Relaxed surfaces of AsAg8 (I4/mmm)

Miller indices refer to the conventional cell with roughly a = 8.8 Å, c = 4.1 Å. A slab's termination, or an adsorbate's site, needn't be the most stable one. Unless it was free, the lattice is the bulk crystal's, which may come from another functional.

A (110) slab (16 Ag and 2 As atoms), relaxed in RPBE with the first 9 atoms held:
18
Lattice="4.2268 0 0 2.1134 6.3213 0 0 0 24.9332" pbc="T T F"
Ag 0 0 5.981
Ag 2.113 2.11 6.013
Ag 4.227 4.212 6.013
Ag 2.113 0 8.031
Ag 4.227 2.109 8.059
Ag 2.113 4.213 8.059
As 0 0 10.162
Ag 2.113 2.109 10.162
Ag 4.227 4.212 10.162
Ag 2.113 0 12.253
Ag 4.227 2.127 12.261
Ag 2.113 4.194 12.261
Ag 0 0 14.342
Ag 2.113 2.121 14.375
Ag 4.227 4.2 14.375
As 2.113 0 16.278
Ag 4.227 2.055 16.443
Ag 2.113 4.267 16.443

A (110) slab (16 Ag and 2 As atoms), relaxed in RPBE with the first 9 atoms held:
18
Lattice="4.2268 0 0 2.1134 6.3213 0 0 0 24.9332" pbc="T T F"
Ag 4.227 2.055 5.976
Ag 2.113 4.266 5.976
As 2.113 0 6.142
Ag 2.113 2.122 8.046
Ag 4.227 4.199 8.046
Ag 0 0 8.075
Ag 2.113 0 10.162
Ag 4.227 2.112 10.16
Ag 2.113 4.21 10.16
As 0 0 12.118
Ag 2.113 2.104 12.304
Ag 4.227 4.218 12.304
Ag 2.113 0 14.401
Ag 4.227 2.104 14.378
Ag 2.113 4.218 14.378
Ag 0 0 16.447
Ag 2.113 2.112 16.421
Ag 4.227 4.209 16.421

A (110) slab with CO2H added as an adsorbate (32 Ag, 4 As, 1 C, 1 H and 2 O atoms), relaxed in RPBE with the first 18 atoms held:
40
Lattice="2.1134 6.3213 0 -8.4537 0 0 0 0 24.9332" pbc="T T F"
Ag -4.227 0 5.981
Ag 0 0 5.981
Ag -6.34 2.11 6.013
Ag -2.113 2.11 6.013
Ag -4.227 4.212 6.013
Ag 0 4.212 6.013
Ag -6.34 0 8.031
Ag -2.113 0 8.031
Ag -4.227 2.109 8.059
Ag 0 2.109 8.059
Ag -6.34 4.213 8.059
Ag -2.113 4.213 8.059
As -4.227 0 10.162
As 0 0 10.162
Ag -6.34 2.109 10.162
Ag -2.113 2.109 10.162
Ag -4.227 4.212 10.162
Ag 0 4.212 10.162
Ag 0.022 2.097 12.235
Ag -2.135 4.227 12.234
Ag -4.227 6.32 12.246
Ag -2.114 0 12.283
Ag -4.249 2.14 12.294
Ag -6.319 4.18 12.295
Ag -8.446 0.006 14.298
Ag -2.107 2.147 14.279
Ag -0.006 4.177 14.286
Ag -2.123 6.315 14.302
Ag -6.326 2.159 14.535
Ag -4.24 4.161 14.535
As -6.345 0.003 16.161
Ag -3.913 1.909 16.488
Ag -0.214 1.945 16.482
Ag -6.639 4.415 16.485
Ag -1.906 4.363 16.483
As -0.008 6.304 17.256
C -2.173 0.055 19.295
O -2.549 1.009 19.947
O 0.381 5.203 19.854
H 0.306 5.319 20.826

A (110) slab with CO2H added as an adsorbate (32 Ag, 4 As, 1 C, 1 H and 2 O atoms), relaxed in RPBE with the first 18 atoms held:
40
Lattice="2.1134 6.3213 0 -8.4537 0 0 0 0 24.9332" pbc="T T F"
Ag -4.227 2.055 5.976
Ag 0 2.055 5.976
Ag -6.34 4.266 5.976
Ag -2.113 4.266 5.976
As -6.34 0 6.142
As -2.113 0 6.142
Ag -6.34 2.122 8.046
Ag -2.113 2.122 8.046
Ag -4.227 4.199 8.046
Ag 0 4.199 8.046
Ag -4.227 0 8.075
Ag 0 0 8.075
Ag -6.34 0 10.162
Ag -2.113 0 10.162
Ag -4.227 2.112 10.16
Ag 0 2.112 10.16
Ag -6.34 4.21 10.16
Ag -2.113 4.21 10.16
As -4.236 0.009 12.074
As -6.317 6.299 12.131
Ag -6.351 2.103 12.314
Ag -2.12 2.118 12.298
Ag -4.221 4.213 12.298
Ag 0 4.237 12.31
Ag -2.126 0.051 14.421
Ag -4.2 2.137 14.396
Ag -0.046 2.113 14.367
Ag -6.33 4.212 14.376
Ag -2.124 4.209 14.398
Ag -4.21 6.307 14.406
Ag -4.221 0.035 16.423
Ag -6.396 2.097 16.375
Ag 0.024 4.238 16.404
Ag -6.339 6.315 16.435
Ag -4.286 4.274 16.466
Ag -2.03 2.069 16.593
C -2.67 2.76 18.579
O -3.576 3.588 18.707
H -1.427 1.648 19.495
O -2.12 2.287 19.741

A (110) slab (32 Ag and 4 As atoms), relaxed in RPBE with the first 18 atoms held:
36
Lattice="2.1134 6.3213 0 -8.4537 0 0 0 0 24.9332" pbc="T T F"
Ag -4.227 0 5.981
Ag 0 0 5.981
Ag -6.34 2.11 6.013
Ag -2.113 2.11 6.013
Ag -4.227 4.212 6.013
Ag 0 4.212 6.013
Ag -6.34 0 8.031
Ag -2.113 0 8.031
Ag -4.227 2.109 8.059
Ag 0 2.109 8.059
Ag -6.34 4.213 8.059
Ag -2.113 4.213 8.059
As -4.227 0 10.162
As 0 0 10.162
Ag -6.34 2.109 10.162
Ag -2.113 2.109 10.162
Ag -4.227 4.212 10.162
Ag 0 4.212 10.162
Ag -2.114 0 12.247
Ag -6.34 0 12.253
Ag -4.227 2.125 12.263
Ag 0.002 2.124 12.261
Ag -6.341 4.196 12.263
Ag -2.116 4.196 12.261
Ag -0.006 0.002 14.332
Ag -2.109 6.318 14.333
Ag -6.335 2.114 14.387
Ag -2.113 2.119 14.378
Ag -4.233 4.207 14.387
Ag -0.001 4.201 14.377
As -6.339 0.003 16.325
As -0.002 6.316 16.31
Ag -4.218 2.043 16.447
Ag -0.012 2.043 16.449
Ag -6.348 4.28 16.447
Ag -2.103 4.275 16.449

A (110) slab with CO2H added as an adsorbate (32 Ag, 4 As, 1 C, 1 H and 2 O atoms), relaxed in RPBE with the first 18 atoms held:
40
Lattice="2.1134 6.3213 0 -8.4537 0 0 0 0 24.9332" pbc="T T F"
Ag -4.227 0 5.981
Ag 0 0 5.981
Ag -6.34 2.11 6.013
Ag -2.113 2.11 6.013
Ag -4.227 4.212 6.013
Ag 0 4.212 6.013
Ag -6.34 0 8.031
Ag -2.113 0 8.031
Ag -4.227 2.109 8.059
Ag 0 2.109 8.059
Ag -6.34 4.213 8.059
Ag -2.113 4.213 8.059
As -4.227 0 10.162
As 0 0 10.162
Ag -6.34 2.109 10.162
Ag -2.113 2.109 10.162
Ag -4.227 4.212 10.162
Ag 0 4.212 10.162
Ag -6.34 0 12.249
Ag -2.113 0.001 12.249
Ag 0.003 2.141 12.245
Ag -2.116 4.183 12.245
Ag -4.231 2.115 12.266
Ag -6.337 4.205 12.268
Ag 0.008 0.053 14.334
Ag -2.118 6.261 14.337
Ag -6.359 2.125 14.372
Ag -2.099 2.128 14.377
Ag -4.21 4.198 14.373
Ag -0.016 4.202 14.389
As -6.339 0.005 16.216
As -2.107 0.019 16.158
Ag -4.278 2.016 16.415
Ag -6.293 4.292 16.42
Ag 0.028 2.027 16.544
Ag -2.188 4.255 16.547
O 0.021 2.671 18.728
O -1.968 3.814 18.765
C -0.956 3.257 19.288
H -0.916 3.288 20.401

A (110) slab with CO2H added as an adsorbate (32 Ag, 4 As, 1 C, 1 H and 2 O atoms), relaxed in RPBE with the first 18 atoms held:
40
Lattice="2.1134 6.3213 0 -8.4537 0 0 0 0 24.9332" pbc="T T F"
Ag -4.227 2.055 5.976
Ag 0 2.055 5.976
Ag -6.34 4.266 5.976
Ag -2.113 4.266 5.976
As -6.34 0 6.142
As -2.113 0 6.142
Ag -6.34 2.122 8.046
Ag -2.113 2.122 8.046
Ag -4.227 4.199 8.046
Ag 0 4.199 8.046
Ag -4.227 0 8.075
Ag 0 0 8.075
Ag -6.34 0 10.162
Ag -2.113 0 10.162
Ag -4.227 2.112 10.16
Ag 0 2.112 10.16
Ag -6.34 4.21 10.16
Ag -2.113 4.21 10.16
As 0.001 0.002 12.085
As -2.113 6.319 12.146
Ag -6.341 2.114 12.29
Ag -2.123 2.092 12.312
Ag -4.215 4.229 12.312
Ag 0.003 4.206 12.291
Ag -6.343 0.037 14.414
Ag -4.254 2.113 14.376
Ag 0.02 2.118 14.38
Ag -6.356 4.204 14.38
Ag -2.084 4.208 14.375
Ag 0.005 6.284 14.412
Ag -4.224 0 16.435
Ag 0 0.001 16.409
Ag -2.147 2.083 16.379
Ag -4.189 4.239 16.379
Ag -6.32 2.091 16.494
Ag -0.017 4.227 16.493
O -6.482 2.462 18.747
O 0.181 3.898 18.747
C -7.375 3.182 19.287
H -7.368 3.191 20.4

A (110) slab with CO2H added as an adsorbate (32 Ag, 4 As, 1 C, 1 H and 2 O atoms), relaxed in RPBE with the first 18 atoms held:
40
Lattice="2.1134 6.3213 0 -8.4537 0 0 0 0 24.9332" pbc="T T F"
Ag -4.227 0 5.981
Ag 0 0 5.981
Ag -6.34 2.11 6.013
Ag -2.113 2.11 6.013
Ag -4.227 4.212 6.013
Ag 0 4.212 6.013
Ag -6.34 0 8.031
Ag -2.113 0 8.031
Ag -4.227 2.109 8.059
Ag 0 2.109 8.059
Ag -6.34 4.213 8.059
Ag -2.113 4.213 8.059
As -4.227 0 10.162
As 0 0 10.162
Ag -6.34 2.109 10.162
Ag -2.113 2.109 10.162
Ag -4.227 4.212 10.162
Ag 0 4.212 10.162
Ag -6.328 0.008 12.249
Ag -6.339 4.193 12.244
Ag -4.213 2.143 12.252
Ag -0.001 2.118 12.261
Ag -2.104 4.201 12.271
Ag 0.003 6.32 12.25
Ag -4.198 0.024 14.341
Ag -6.318 2.157 14.342
Ag -6.335 6.254 14.326
Ag -2.127 2.132 14.383
Ag -4.219 4.224 14.402
Ag 0.012 4.206 14.395
As -6.319 0.118 16.15
As -2.079 0.024 16.241
Ag -0.03 1.992 16.409
Ag -4.294 1.954 16.548
Ag -2.036 4.281 16.483
Ag -6.451 4.207 16.552
O -3.592 3.211 18.372
O -5.655 4.142 18.728
C -4.475 3.847 19.051
H -4.145 4.171 20.064
